Relaxed structures from a DFT study of the aqueous equilibrium [Ga(H2O)6]³⁺ + NO2⁻ ⇌ [Ga(NO2)(H2O)5]²⁺ + H2O; ligand, in any protonation state: nitrite

They can include metastable forms and fragments. Learned potentials proposed many of the starting structures.

A dissolved species (1 Ga, 10 H, 1 N and 7 O atoms, charge +2, singlet), relaxed in B3LYP-D4 in a continuum of water:
19
pbc="F F F"
Ga 0.048 0.145 0.057
O -3.391 1.374 -1.345
N -2.532 0.644 -0.919
O -1.408 1.251 -0.627
O 1.605 -0.902 0.783
O 1.24 1.746 -0.051
O 0.604 -0.42 -1.798
O -0.401 0.661 1.951
O -1.152 -1.453 0.243
H 1.519 -1.244 1.691
H -1.992 -1.331 -0.246
H -0.756 -0.047 2.518
H 1.521 -0.224 -2.062
H 1.02 2.414 -0.725
H 0.433 -1.347 -2.04
H -0.786 -2.32 -0.008
H 0.293 1.112 2.464
H 2.197 1.576 -0.12
H 1.938 -1.635 0.234

A dissolved species (1 Ga, 8 H, 1 N and 6 O atoms, charge +2, singlet), relaxed in B3LYP-D4 in a continuum of water:
16
pbc="F F F"
Ga 0.164 -0.188 0.04
O 0.795 -2.046 0.814
N 2.01 -1.774 0.706
O 2.184 -0.623 0.232
O -1.758 -0.57 0.143
O 0.195 -0.949 -1.811
O 0.155 0.581 1.892
O 0.236 1.624 -0.709
H -2.369 0.171 -0.035
H -2.076 -1.01 0.954
H -0.627 -0.881 -2.33
H 0.924 -0.664 -2.392
H -0.617 1.124 2.133
H 0.948 1.081 2.159
H -0.063 1.762 -1.626
H -0.101 2.362 -0.169

A dissolved species (1 Ga, 10 H, 1 N and 7 O atoms, charge +2, singlet), relaxed in B3LYP-D4 in a continuum of water:
19
pbc="F F F"
Ga 0.058 0.033 0.024
O -0.933 -0.509 3.76
N -1.013 -0.436 2.56
O 0.094 -0.049 1.973
O 2.056 0.155 0.059
O -0.11 2.04 0.05
O 0.069 0.091 -1.987
O -1.941 -0.068 -0.028
O 0.184 -1.977 -0.124
H 2.466 0.477 0.882
H 2.471 0.644 -0.674
H -0.91 2.414 -0.362
H 0.647 2.554 -0.285
H 0.258 0.95 -2.404
H 0.621 -0.572 -2.441
H -2.3 -0.422 0.811
H -2.342 -0.576 -0.756
H 1.065 -2.342 -0.324
H -0.441 -2.408 -0.734

A dissolved species (1 Ga, 10 H, 1 N and 7 O atoms, charge +2, singlet), relaxed in B3LYP-D4 in a continuum of water:
19
pbc="F F F"
Ga 0.008 -0.034 -0.015
O 1.337 2.341 0.996
N 1.584 1.248 0.483
O 2.744 0.896 0.257
O -1.246 1.427 0.534
O 1.377 -1.4 -0.518
O 0.023 -0.786 1.851
O -0.003 0.725 -1.881
O -1.463 -1.275 -0.526
H -1.964 1.185 1.146
H -0.743 2.159 0.949
H 1.261 -1.842 -1.379
H 2.273 -1.004 -0.51
H -0.742 -0.577 2.417
H 0.192 -1.741 1.942
H -0.813 1.186 -2.165
H 0.253 0.125 -2.604
H -1.968 -1.685 0.199
H -2.11 -0.948 -1.176

A dissolved species with 12 outer waters (1 Ga, 34 H, 1 N and 19 O atoms, charge +2, singlet), relaxed in B3LYP-D4 in a continuum of water:
55
pbc="F F F"
Ga 0.572 0.516 0.507
O 0.178 0.974 4.438
N 0.49 1.213 3.29
O 0.12 0.294 2.444
O 2.472 0.971 0.948
O 0.167 2.486 0.573
O 1.014 0.659 -1.45
O -1.355 0.117 0.148
O 1.055 -1.419 0.491
H 2.819 1.768 0.448
H 3.096 0.216 0.782
H -0.761 2.651 0.903
H 0.237 2.922 -0.319
H 0.847 1.564 -1.826
H 0.581 -0.008 -2.054
H -1.71 -0.79 0.411
H -1.696 0.291 -0.776
H 2.03 -1.591 0.421
H 0.57 -2.039 -0.124
O -2.042 3.112 -3.045
H -2.103 3.208 -4.007
H -2.194 2.152 -2.868
O -0.236 -1.14 -2.971
H 0.132 -1.452 -3.812
H -0.326 -1.931 -2.382
O 3.72 -1.369 0.53
H 4.174 -1.772 1.315
H 4.286 -1.535 -0.239
O 4.816 -2.407 2.774
H 5.414 -1.783 3.216
H 5.35 -3.208 2.647
O -2.348 2.475 1.444
H -3 2.982 0.937
H -2.377 1.572 1.07
O -2.296 0.477 -2.323
H -1.653 -0.136 -2.758
H -3.169 0.072 -2.437
O 3.33 3.119 -0.355
H 3.598 2.892 -1.26
H 2.561 3.7 -0.469
O -1.13 -2.104 3.27
H -0.438 -2.757 3.452
H -0.648 -1.268 3.081
O -2.254 -2.256 0.807
H -3.237 -2.346 0.844
H -1.912 -2.33 1.735
O -4.981 -2.491 0.903
H -5.436 -1.654 0.717
H -5.338 -3.112 0.248
O 0.411 3.209 -1.988
H 0.996 3.872 -2.381
H -0.47 3.273 -2.451
O -0.451 -3.003 -1.021
H -1.225 -2.903 -0.407
H -0.248 -3.95 -1.07
